Relaxed structures: amorphous SiO2/HfO2 with an oxide layer of 50% B and 50% Te

Each slab has the added oxide between SiO2 below and HfO2 above. Learned potentials melted, quenched and relaxed it. DFT then relaxed only its middle, for up to 12 steps.

A slab (B4Hf24O110Si24Te4), relaxed in r2SCAN:
166
Lattice="10.5 0 0 0 10.5 0 0 0 30" pbc="T T F"
O 8.751 1.072 5.487
O 0.899 1.515 5.604
O 9.747 3.645 5.694
O 7.981 8.925 5.764
O 6.188 0.344 5.965
O 3.649 1.097 6.019
O 9.071 6.394 5.971
Si 9.928 2.061 6.074
Si 7.746 10.481 6.204
O 7.373 4.471 6.343
Si 8.949 4.845 6.476
Si 2.13 1.106 6.602
Si 8.864 7.868 6.646
O 10.311 8.581 6.725
Si 5.07 1.144 6.817
O 5.533 2.681 6.983
O 1.906 10.106 7.179
Si 6.373 3.944 7.494
O 9.815 1.931 7.703
O 2.064 2.247 7.736
O 8.029 0.079 7.81
O 5.334 5.141 7.835
Si 0.784 9.171 7.862
O 9.45 4.824 8.033
O 8.181 7.773 8.131
O 4.922 0.519 8.317
O 1.421 7.861 8.547
Si 9.256 0.728 8.642
O 7.304 3.575 8.787
O 10.433 10.126 8.874
O 3.167 4.187 8.984
Si 4.35 5.271 9.103
Si 2.384 2.801 9.199
O 3.718 6.763 9.183
Si 8.44 4.559 9.269
O 7.623 5.887 9.615
Si 8.328 7.318 9.689
Si 2.394 7.426 9.72
Si 4.678 0.926 9.903
O 3.248 1.695 9.975
O 8.854 1.199 10.12
O 1.135 3.195 10.18
O 9.8 7.011 10.357
O 9.152 3.93 10.52
O 5.114 4.985 10.489
O 2.506 8.771 10.544
O 5.819 1.825 10.589
O 1.755 6.306 10.675
O 7.601 8.221 10.824
O 4.505 10.139 10.885
Si 0.034 3.642 11.271
Si 0.383 6.532 11.466
Si 9.021 1.27 11.724
Si 3.267 9.555 11.717
Si 5.654 5.094 11.997
O 0.216 5.042 12.126
O 7.01 5.975 12.102
O 10.175 2.348 12.197
O 9.639 10.283 12.183
Si 6.007 1.985 12.254
Si 7.326 7.548 12.303
O 1.977 10.441 12.306
O 7.645 1.598 12.45
O 0.608 7.774 12.546
O 5.982 3.632 12.555
O 4.562 5.986 12.864
O 3.514 8.505 12.931
O 6.022 8.225 12.957
O 5.029 1.206 13.156
Te 0.542 9.556 13.203
O 8.528 7.647 13.368
Si 4.668 7.503 13.452
O 8.076 5.134 14.627
O 4.603 7.402 15.07
Hf 8.579 7.049 15.273
Te 7.933 3.462 15.403
O 9.94 8.571 15.616
O 0.133 6.386 15.792
B 0.507 7.763 15.866
O 7.018 8.011 15.945
O 1.765 8.175 16.085
O 9.636 3.49 16.206
Si 5.672 7.212 16.271
O 6.058 5.68 16.601
O 3.082 5.698 16.777
Te 3.233 3.868 17.037
O 7.154 3.723 17.121
O 1.406 3.684 17.307
Hf 10.349 5.081 17.337
O 8.415 5.818 17.267
B 7.074 5.153 17.507
O 4.901 7.683 17.628
Hf 2.77 7.5 17.676
Te 9.832 0.949 17.828
O 8.164 0.319 18.311
O 0.875 6.821 18.306
O 3.522 1.175 18.442
B 4.122 10.44 18.432
O 0.313 10.036 18.522
O 5.445 10.227 18.467
O 3.219 9.357 18.694
O 3.645 3.832 18.876
O 6.633 5.274 18.94
O 10.192 4.856 19.387
O 3.398 6.571 19.43
O 10.256 1.828 19.509
Hf 5.476 7.055 19.572
O 6.569 2.164 19.733
Hf 6.781 0.285 19.881
O 7.112 8.247 19.907
Hf 0.183 6.852 20.159
O 9.396 8.475 20.152
Hf 3.393 1.946 20.292
B 8.253 7.742 20.395
Hf 6.585 3.936 20.6
Hf 3.276 4.9 20.638
Hf 10.418 10.203 20.559
O 1.321 8.494 20.718
O 1.907 3.266 20.777
Hf 10.314 3.483 20.778
Hf 3.191 9.243 20.812
O 4.684 0.483 20.987
O 8.566 6.517 20.958
O 4.802 8.258 20.958
O 8.585 0.411 21.093
O 1.795 0.572 21.058
O 4.657 3.268 21.062
O 8.434 3.478 21.129
O 5.193 5.681 21.075
O 1.512 5.822 21.197
O 3.283 4.615 22.758
O 6.784 4.617 22.756
O 10.291 4.623 22.761
O 3.284 9.867 22.753
O 6.788 9.866 22.754
O 10.283 9.872 22.756
O 6.787 1.893 22.95
O 10.286 1.9 22.947
O 10.287 7.149 22.95
O 3.285 1.893 22.95
O 3.286 7.142 22.952
O 6.787 7.143 22.951
Hf 1.534 0.782 23.236
Hf 5.035 0.78 23.238
Hf 8.538 0.781 23.239
Hf 1.536 6.03 23.244
Hf 5.036 6.029 23.241
Hf 8.538 6.032 23.24
Hf 3.285 3.365 24.341
Hf 6.787 3.364 24.339
Hf 10.287 3.366 24.342
Hf 3.287 8.616 24.338
Hf 6.788 8.616 24.339
Hf 10.287 8.618 24.34
O 1.536 4.659 24.721
O 5.034 4.658 24.714
O 8.533 4.658 24.711
O 1.534 9.911 24.709
O 5.036 9.908 24.71
O 8.534 9.909 24.714
O 1.534 2.216 24.765
O 5.037 2.216 24.764
O 8.538 2.217 24.767
O 1.536 7.47 24.768
O 5.037 7.467 24.765
O 8.538 7.467 24.767

A slab (B4Hf24O110Si24Te4), relaxed in r2SCAN:
166
Lattice="10.5 0 0 0 10.5 0 0 0 30" pbc="T T F"
O 8.5 3.417 5.224
O 6.526 1.433 5.742
Si 7.221 2.867 6.144
O 3.839 0.305 6.312
O 5.876 3.805 6.356
Si 9.366 3.855 6.613
Si 5.399 0.698 6.708
O 0.466 3.497 6.833
O 9.153 5.465 6.766
O 6.089 9.77 6.976
O 1.533 9.385 7.163
Si 2.679 0.043 7.46
O 8.234 2.994 7.496
O 3.312 3.668 7.457
O 7.688 7.738 7.554
O 1.906 1.447 7.692
Si 4.943 3.433 7.667
Si 1.785 3.06 7.758
O 5.182 1.82 7.899
Si 8.811 6.591 7.887
O 10.291 7.312 8.079
Si 6.584 8.789 8.144
Si 1.046 8.331 8.342
O 5.672 4.279 8.847
O 2.461 7.602 8.785
O 5.242 8.067 8.766
O 3.459 9.999 8.806
O 8.081 5.749 9.084
O 7.314 9.8 9.193
O 1.367 3.552 9.255
Si 3.756 8.474 9.337
O 0.505 9.265 9.556
Si 6.891 4.888 9.729
O 9.926 2.151 10.345
O 7.689 3.755 10.521
Si 0.879 2.87 10.665
O 6.183 5.991 10.669
Si 7.466 10.183 10.732
O 7.397 1.285 10.88
O 3.79 8.522 10.948
Si 8.467 2.464 11.068
Si 10.396 9.083 11.079
O 8.906 9.682 11.242
O 2.146 2.007 11.275
O 6.218 9.539 11.514
O 10.246 7.538 11.596
O 0.575 3.809 11.948
Si 4.907 8.808 12.092
Si 5.713 5.932 12.206
O 0.81 9.857 12.185
O 4.462 4.953 12.409
O 8.809 2.723 12.635
O 5.32 7.418 12.749
O 4.332 1.776 12.841
Si 2.731 2.135 12.801
O 9.396 5.329 12.792
Si 9.737 6.863 12.99
Si 9.892 3.845 13.09
O 6.929 5.572 13.194
O 4.347 9.74 13.28
O 2.528 3.487 13.643
O 8.352 7.468 13.62
Si 1.055 10.262 13.733
Si 4.92 0.642 13.813
O 2.034 1.026 13.757
B 7.353 6.593 14.009
O 6.592 0.625 14.057
O 0.39 6.978 14.106
Hf 3.701 4.908 14.237
O 2.992 6.765 14.385
O 10.199 0.236 14.5
O 1.757 9.12 14.618
O 10.14 3.587 14.663
Si 1.689 7.535 14.874
O 5.308 4 14.958
O 6.748 6.651 15.242
O 4.611 0.837 15.446
B 9.585 10.495 15.684
Te 6.502 0.609 15.984
O 6.332 9.14 16.025
O 7.156 2.925 16.083
B 5.963 3.68 16.093
O 2.73 4.844 16.211
O 9.517 9.205 16.151
O 8.927 0.998 16.36
Hf 9.302 3.204 16.419
O 1.395 7.336 16.497
Si 6.699 7.621 16.549
O 8.698 5.024 16.791
Te 2.894 2.893 16.884
O 1.057 2.607 17.09
O 5.267 3.932 17.26
O 8.167 7.658 17.317
B 9.127 8.635 17.328
Te 1.508 5.806 17.624
O 5.731 6.902 17.627
O 3.436 1.552 18.434
O 9.574 9.107 18.538
O 9.569 3.551 18.561
O 3.068 4.022 18.557
O 2.987 6.607 18.557
Hf 4.862 5.354 18.669
Hf 8.627 5.356 18.749
O 10.355 6.529 18.78
Te 1.346 0.176 18.944
O 6.597 1.547 18.861
O 6.531 9.513 18.897
O 10.047 1.081 19.123
O 6.737 4.689 19.136
O 3.155 9.549 19.107
Hf 4.878 0.298 19.33
Hf 8.216 0.293 19.343
O 4.94 6.904 20.215
O 8.213 6.948 20.158
O 1.61 1.511 20.305
Hf 3.11 2.941 20.332
Hf 6.653 3.019 20.334
Hf 3.126 7.897 20.311
Hf 10.119 7.892 20.307
Hf 10.129 2.796 20.355
Hf 6.576 8.096 20.362
O 0.952 9.554 20.478
O 4.756 4.244 20.639
O 4.815 1.71 20.698
O 8.274 1.727 20.735
O 1.405 7.094 20.744
O 1.334 3.979 20.793
O 8.54 4.218 20.777
O 8.332 9.45 20.83
O 4.904 9.434 20.87
O 3.098 3.069 22.442
O 6.594 3.072 22.445
O 10.1 3.076 22.441
O 3.099 8.32 22.433
O 6.599 8.324 22.438
O 10.098 8.326 22.442
O 3.1 0.347 22.636
O 6.601 0.352 22.631
O 10.1 0.352 22.628
O 3.098 5.594 22.63
O 6.6 5.599 22.632
O 10.098 5.603 22.639
Hf 1.346 4.484 22.924
Hf 4.849 4.48 22.924
Hf 8.35 4.486 22.926
Hf 1.349 9.734 22.92
Hf 4.851 9.734 22.92
Hf 8.35 9.735 22.92
Hf 3.099 1.818 24.027
Hf 6.6 1.817 24.026
Hf 10.101 1.819 24.022
Hf 3.1 7.068 24.017
Hf 6.6 7.07 24.021
Hf 10.1 7.073 24.027
O 1.348 0.669 24.449
O 4.852 0.671 24.448
O 8.35 0.669 24.448
O 1.345 3.111 24.399
O 4.845 3.113 24.402
O 8.351 3.111 24.396
O 1.351 5.922 24.45
O 4.849 5.921 24.444
O 1.351 8.363 24.393
O 4.848 8.363 24.392
O 8.349 8.365 24.394
O 8.347 5.923 24.455

A slab (B4Hf24O110Si24Te4), relaxed in r2SCAN:
166
Lattice="10.5 0 0 0 10.5 0 0 0 29" pbc="T T F"
O 1.021 2.878 5.134
O 8.848 3.365 5.114
O 9.662 0.844 5.265
O 3.728 3.622 5.3
O 1.872 5.429 5.321
O 8.555 5.945 5.344
O 8.934 8.699 5.262
O 5.6 1.878 5.602
O 6.349 4.383 5.596
Si 10.038 2.383 5.654
Si 2.183 3.877 5.73
Si 7.954 4.515 5.86
O 3.03 7.819 5.948
Si 5.149 3.364 6.048
Si 8.817 10.15 5.996
Si 9.135 7.288 6.063
O 4.617 9.996 6.117
O 7.244 10.468 6.113
O 0.26 7.228 6.241
Si 1.817 6.752 6.276
Si 5.798 0.552 6.493
Si 4.233 8.568 6.783
O 5.679 7.827 6.978
O 10.024 2.492 7.282
O 2.139 3.711 7.351
O 8.223 7.359 7.422
O 8.171 4.303 7.476
O 9.385 9.998 7.498
O 4.959 3.397 7.676
O 2.187 6.271 7.788
O 5.723 0.973 8.075
Si 6.803 7.678 8.147
Si 9.48 3.697 8.224
O 0.044 4.913 8.326
O 3.749 8.803 8.297
O 1.15 9.013 8.295
Si 1.66 4.864 8.383
Si 5.078 2.248 8.801
Si 10.202 9.527 8.779
O 6.281 6.421 9.059
O 6.993 8.93 9.162
O 3.559 2.019 9.291
Si 2.481 8.847 9.307
O 10.284 0.379 9.701
O 9.348 2.945 9.655
O 2.411 4.515 9.744
O 9.446 8.429 9.739
O 5.934 2.71 10.099
O 2.314 7.476 10.17
Si 2.753 3.01 10.282
Si 10.306 1.824 10.386
Si 7.982 8.623 10.438
O 1.332 2.33 10.454
O 2.638 9.993 10.476
Si 5.975 6.465 10.655
B 3.116 6.811 11.049
O 4.485 7.007 10.986
O 7.217 7.388 11.225
O 6.027 4.998 11.326
Si 5.409 3.511 11.409
O 3.789 3.348 11.496
O 8.17 9.786 11.529
O 9.854 1.813 11.941
O 2.535 6.013 11.995
Si 2.439 10.021 12.115
O 6.064 0.137 12.284
O 1.085 9.118 12.332
O 0.325 4.294 12.42
B 7.245 10.055 12.489
O 2.097 0.972 12.814
O 5.923 2.909 12.82
Si 1.293 5.541 12.921
O 3.721 9.477 12.947
Si 10.079 2.972 13.04
O 0.245 6.766 13.144
O 8.539 3.212 13.564
Si 0.468 8.307 13.576
O 7.394 9.641 13.831
O 9.598 8.915 14.15
Hf 5.185 10.274 14.076
O 0.471 2.527 14.34
O 1.994 5.081 14.307
Te 6.864 3.12 14.429
O 1.58 8.423 14.726
B 8.452 9.401 14.733
O 3.83 1.057 14.838
Te 1.96 0.921 14.861
O 6.546 1.395 14.9
O 5.337 8.707 15.366
O 9.744 4.842 15.485
Hf 1.079 4.089 15.694
O 7.352 6.412 15.913
B 2.026 8.357 16.019
O 8.267 9.624 16.029
O 2.07 2.349 16.298
Te 9.182 6.37 16.511
O 2.46 9.562 16.532
Te 5.627 7.326 16.575
O 2.036 7.184 16.676
O 1.646 4.632 17.474
O 6.61 8.283 17.83
O 9.002 5.191 17.945
O 9.098 1.038 18.059
O 4.143 8.012 18.125
O 9.365 8.191 18.115
Hf 8.18 9.797 18.093
O 4.028 1.242 18.208
O 3.902 4.686 18.306
Hf 2.583 2.88 18.451
Hf 2.58 6.393 18.475
Hf 2.835 9.966 18.49
O 1.51 0.886 18.869
O 1.689 8.479 19.148
O 0.851 3.185 19.437
O 6.523 10.149 19.428
O 6.221 2.981 19.509
O 0.922 6.128 19.541
O 6.254 6.34 19.602
Hf 10.174 1.386 19.654
Hf 9.932 4.707 19.698
Hf 5.39 8.116 19.748
Hf 5.294 1.272 19.772
Hf 5.22 4.668 19.811
Hf 10.366 7.976 19.802
O 9.352 9.902 20.106
O 3.692 2.902 20.232
O 3.771 6.525 20.235
O 3.984 9.888 20.204
O 8.991 2.965 20.253
O 9.057 6.463 20.323
O 4.993 1.198 21.882
O 10.24 1.195 21.862
O 4.991 4.697 21.881
O 10.241 4.69 21.866
O 4.994 8.192 21.88
O 10.241 8.196 21.864
O 2.465 1.194 22.069
O 7.712 1.191 22.066
O 2.467 4.691 22.072
O 7.712 4.693 22.059
O 2.468 8.196 22.071
O 7.713 8.191 22.056
Hf 8.83 2.943 22.344
Hf 8.831 6.442 22.344
Hf 8.829 9.942 22.343
Hf 3.583 2.942 22.367
Hf 3.584 6.444 22.364
Hf 3.581 9.945 22.363
Hf 0.988 1.192 23.452
Hf 6.248 1.19 23.463
Hf 0.993 4.689 23.454
Hf 6.248 4.692 23.46
Hf 0.992 8.193 23.451
Hf 6.25 8.189 23.459
O 4.954 2.946 23.84
O 10.198 2.942 23.819
O 4.952 6.444 23.84
O 10.199 6.443 23.818
O 4.952 9.945 23.835
O 10.197 9.948 23.817
O 2.14 2.94 23.888
O 7.396 2.943 23.877
O 2.139 6.442 23.881
O 7.397 6.442 23.875
O 2.138 9.943 23.884
O 7.396 9.936 23.877

A slab (B4Hf24O110Si24Te4), relaxed in r2SCAN:
166
Lattice="10.5 0 0 0 10.5 0 0 0 30" pbc="T T F"
O 0.058 4.29 5.484
O 0.013 8.662 5.476
O 9.067 2.102 5.593
O 8.322 10.027 5.555
O 1.52 6.485 5.727
O 2.605 4.09 5.849
O 8.272 7.332 5.75
O 2.578 8.879 5.816
O 6.614 1.457 5.874
O 8.034 4.657 5.947
Si 9.034 8.709 6.126
Si 8.101 0.973 6.229
Si 9.26 3.594 6.153
Si 1.323 4.971 6.224
Si 1.286 8.006 6.205
O 4.821 10.1 6.239
O 4.25 2.17 6.333
O 4.728 7.453 6.37
Si 5.319 1.043 6.729
O 4.949 4.838 6.672
Si 3.943 8.838 6.666
Si 3.852 3.66 6.762
Si 8.076 6.075 6.753
Si 5.199 6.271 7.376
O 6.773 6.34 7.637
O 9.481 3.463 7.77
O 9.29 6.03 7.835
O 1.049 8.034 7.817
O 9.126 8.83 7.75
O 8.233 0.871 7.852
O 1.112 4.947 7.852
O 3.565 8.89 8.245
O 5.707 0.946 8.32
O 3.523 3.583 8.322
Si 10.117 4.784 8.474
O 4.507 6.543 8.824
Si 10.39 8.672 8.753
Si 7.152 0.854 9.071
O 1.491 1.993 9.099
O 0.355 10.113 9.272
Si 3.913 7.89 9.489
Si 2.663 3.111 9.564
O 7.393 2.16 9.961
O 9.948 7.757 10.02
O 7.197 10.049 10.01
Si 0.916 0.842 10.137
O 10.103 4.588 10.061
O 2.269 4.502 10.351
O 2.659 7.294 10.371
O 4.989 8.614 10.463
O 3.665 2.325 10.569
O 7.428 7.691 11.028
Si 6.459 8.991 11.002
O 2.156 0.295 11.058
O 6.022 4.026 11.146
Si 2.868 5.829 11.104
O 10.338 1.417 11.177
O 4.48 5.727 11.269
Si 9.009 7.53 11.33
Si 7.094 2.872 11.365
Si 9.679 4.544 11.622
Si 3.136 1.378 11.785
O 8.422 3.6 11.874
B 5.023 4.611 11.853
O 9.323 6.081 11.972
O 4.346 0.552 12.397
O 6.71 1.759 12.475
O 9.437 8.587 12.486
O 6.396 9.624 12.507
O 2.283 5.81 12.608
O 0.265 4.019 12.733
Te 9.393 0.544 12.819
O 2.453 2.333 12.877
O 4.549 4.148 13.028
Si 5.797 0.547 13.073
Te 0.871 8.389 13.303
O 0.581 10.271 13.507
O 9.716 2.122 13.836
B 0.125 3.136 13.818
Hf 2.653 4.107 13.753
O 2.763 8.75 13.951
O 8.421 10.375 14.45
Te 3.981 7.451 14.535
O 5.657 0.772 14.656
O 0.952 3.364 14.872
O 0.374 7.819 15.034
O 2.827 6.049 15.166
O 3.751 3.609 15.458
Hf 5.014 2.159 15.979
O 4.162 8.282 16.161
Te 8.374 0.077 16.332
O 9.96 1.031 16.409
O 9.424 4.271 16.387
Si 10.381 7.939 16.605
O 9.015 8.811 16.566
Hf 3.302 5.055 16.944
O 5.234 5.837 16.941
O 6.368 3.086 17.016
Hf 0.147 2.819 17.087
O 9.961 6.463 17.131
B 9.185 5.321 17.157
O 3.878 1.458 17.303
O 1.839 3.825 17.529
O 0.981 8.485 17.63
O 6.4 8.859 17.922
Hf 4.834 7.71 18.007
O 8.271 5.253 18.213
Hf 6.298 4.573 18.345
O 2.947 6.524 18.364
O 1.143 1.503 18.505
O 4.238 4.027 18.584
O 8.693 10.46 18.703
O 9.578 2.849 18.808
Hf 2.935 2.271 18.859
O 3.769 9.039 19.237
O 5.425 6.312 19.425
O 8.148 7.504 19.544
Hf 1.754 8.331 19.459
Hf 7.377 9.264 19.53
Hf 9.969 1.13 19.697
O 3.596 0.896 20.033
Hf 9.189 6.02 20.014
Hf 3.696 5.469 20.131
O 0.325 7.062 20.234
O 6.682 3.942 20.255
O 0.923 9.996 20.253
B 4.186 10.116 20.262
O 5.711 10.274 20.282
O 2.451 3.801 20.449
O 2.687 6.957 20.921
O 8.375 1.068 21.298
O 0.32 1.721 21.539
O 3.464 9.647 21.549
O 10.427 4.908 21.651
O 8.239 6.031 21.779
O 8.411 8.861 21.835
O 4.822 5.245 21.895
O 5.727 8.619 21.977
Hf 1.33 3.414 22.141
Hf 1.615 0.068 22.176
Hf 6.314 3.726 22.162
Hf 6.756 10.465 22.244
O 5.619 1.804 22.317
Hf 1.222 6.675 22.398
O 0.764 8.644 22.513
O 2.643 1.964 22.668
Hf 6.893 7.148 22.924
Hf 9.313 1.649 23.087
O 2.258 4.87 23.147
O 7.947 3.145 23.208
Hf 9.102 4.957 23.304
Hf 4.101 8.784 23.379
Hf 9.486 8.928 23.545
O 6.824 5.22 23.61
O 2.805 7.198 23.605
O 0.134 0.2 23.697
Hf 4.229 1.555 23.75
O 10.41 3.338 23.729
Hf 4.112 5.458 23.71
O 8.136 0.106 23.752
O 10.185 6.617 23.79
O 2.907 10.347 23.909
O 5.42 10.365 23.87
O 5.19 7.17 24.143
O 4.559 3.505 24.224
O 7.952 7.906 24.317

A slab (B4Hf24O110Si24Te4), relaxed in r2SCAN:
166
Lattice="10.5 0 0 0 10.5 0 0 0 29" pbc="T T F"
O 4.976 3.59 5.106
O 7.311 4.863 5.158
O 5.118 6.359 5.166
O 6.064 8.851 5.218
O 5.819 0.955 5.307
O 8.28 0.032 5.439
O 8.697 2.614 5.412
O 0.345 1.408 5.485
O 3.318 1.573 5.584
Si 5.746 4.946 5.622
O 3.46 8.271 5.821
Si 6.719 10.214 5.843
Si 4.845 2.131 5.858
O 9.864 5.05 5.915
Si 5.002 7.804 5.896
Si 9.296 1.217 5.988
Si 8.514 4.124 5.97
Si 1.825 1.175 6.162
O 1.703 10.051 6.168
O 1.164 7.209 6.373
Si 2.095 8.552 6.648
Si 0.31 5.913 6.947
O 5.679 4.941 7.255
O 5.481 2.404 7.368
O 1.847 2.175 7.45
O 7.958 3.794 7.466
O 5.318 7.782 7.496
O 6.62 9.999 7.48
O 9.252 0.925 7.618
O 1.253 4.799 7.68
Si 6.4 3.652 7.939
O 9.771 6.56 7.973
O 2.117 8.838 8.246
Si 1.799 3.466 8.429
Si 5.643 9.071 8.429
O 8.858 8.914 8.647
O 4.357 10.012 8.747
Si 9.02 0.028 8.95
Si 9.358 7.475 9.195
O 3.131 3.793 9.29
Si 2.895 9.719 9.351
O 0.746 2.829 9.527
O 6.453 3.641 9.517
O 10.369 0.229 9.827
O 2.35 0.677 9.766
O 7.845 0.617 9.918
O 8.211 6.606 9.923
O 5.994 8.614 9.97
Si 0.956 1.342 10.23
O 0.101 7.664 10.216
O 3.185 6.079 10.447
O 2.815 8.796 10.653
Si 3.326 4.484 10.778
Si 6.316 3.719 11.112
Si 8.019 1.42 11.347
O 9.116 2.571 11.256
O 4.793 4.156 11.403
Si 3.009 7.378 11.389
Si 7.989 6.287 11.493
Si 5.777 8.407 11.601
O 6.627 2.227 11.71
O 7.37 4.811 11.716
O 0.971 1.734 11.81
Si 0.151 7.565 11.833
O 2.264 4.024 11.888
Te 0.244 3.546 12.028
O 6.942 7.372 11.998
O 4.43 7.613 12.116
O 9.465 6.485 12.224
O 1.653 7.129 12.28
O 10.393 9.041 12.436
O 8.405 0.352 12.507
O 5.852 9.761 12.495
Si 9.277 9.779 13.336
O 8.334 8.476 13.763
O 0.141 3.372 13.896
Te 5.524 0.331 14.28
B 7.171 8.631 14.414
O 6.159 7.751 14.604
O 9.853 10.417 14.693
O 4.391 9.413 14.844
Te 1.918 2.593 14.893
B 4.832 8.07 14.872
O 7.071 9.914 15.009
O 3.939 7.117 15.148
O 3.834 2.039 15.394
O 2.223 4.304 15.592
O 5.769 1.17 16.222
O 8.944 7.776 16.253
O 1.255 1.784 16.431
Hf 2.994 5.999 16.44
Hf 9.101 9.713 16.41
B 4.607 1.888 16.491
Te 9.434 5.954 16.459
O 7.652 5.283 16.746
O 1.028 6.705 16.76
O 4.456 5.101 17.509
O 4.436 2.309 17.775
O 7.762 10.145 17.759
O 10.342 10.019 17.908
O 9.736 2.644 18.116
Hf 6.366 4.597 18.096
O 3.137 7.209 18.061
O 4.778 9.944 18.133
O 6.984 2.694 18.29
O 9.569 6.324 18.321
Hf 6.2 0.784 18.416
Hf 0.75 1.424 18.394
Hf 1.06 7.344 18.749
O 6.237 6.398 19.011
O 1.754 3.332 19.119
O 2.485 1.004 19.383
O 1.848 5.631 19.541
Hf 4.258 6.338 19.487
O 1.89 8.922 19.451
B 1.122 4.452 19.621
Hf 3.655 2.647 19.679
Hf 8.6 2.749 19.693
O 7.726 4.591 19.746
Hf 3.625 9.766 19.686
Hf 8.876 9.836 19.694
Hf 8.205 6.608 19.897
O 7.534 8.432 19.931
O 7.612 0.912 19.965
O 4.761 4.374 20.071
O 10.052 7.956 20.138
O 4.934 1.108 20.172
O 10.188 1.063 20.165
O 10.393 4.387 20.197
O 4.669 8.089 20.284
O 3.704 2.803 21.841
O 8.955 2.798 21.84
O 3.706 6.295 21.836
O 8.954 6.3 21.836
O 3.704 9.812 21.833
O 8.952 9.811 21.832
O 0.979 2.801 22.04
O 6.23 2.797 22.03
O 0.976 6.298 22.033
O 6.228 6.293 22.037
O 0.977 9.802 22.03
O 6.226 9.797 22.033
Hf 5.111 1.048 22.322
Hf 10.361 1.05 22.325
Hf 5.111 4.544 22.327
Hf 10.363 4.547 22.328
Hf 5.117 8.046 22.323
Hf 10.364 8.05 22.32
Hf 2.447 2.799 23.427
Hf 7.694 2.795 23.422
Hf 2.449 6.298 23.419
Hf 7.699 6.294 23.421
Hf 2.448 9.802 23.417
Hf 7.699 9.799 23.419
O 6.544 1.048 23.848
O 8.986 1.047 23.797
O 3.737 1.05 23.795
O 3.739 4.549 23.799
O 8.986 4.549 23.796
O 6.552 8.045 23.848
O 1.302 8.05 23.842
O 3.741 8.051 23.789
O 8.991 8.052 23.789
O 1.295 1.047 23.851
O 6.547 4.543 23.852
O 1.298 4.551 23.854
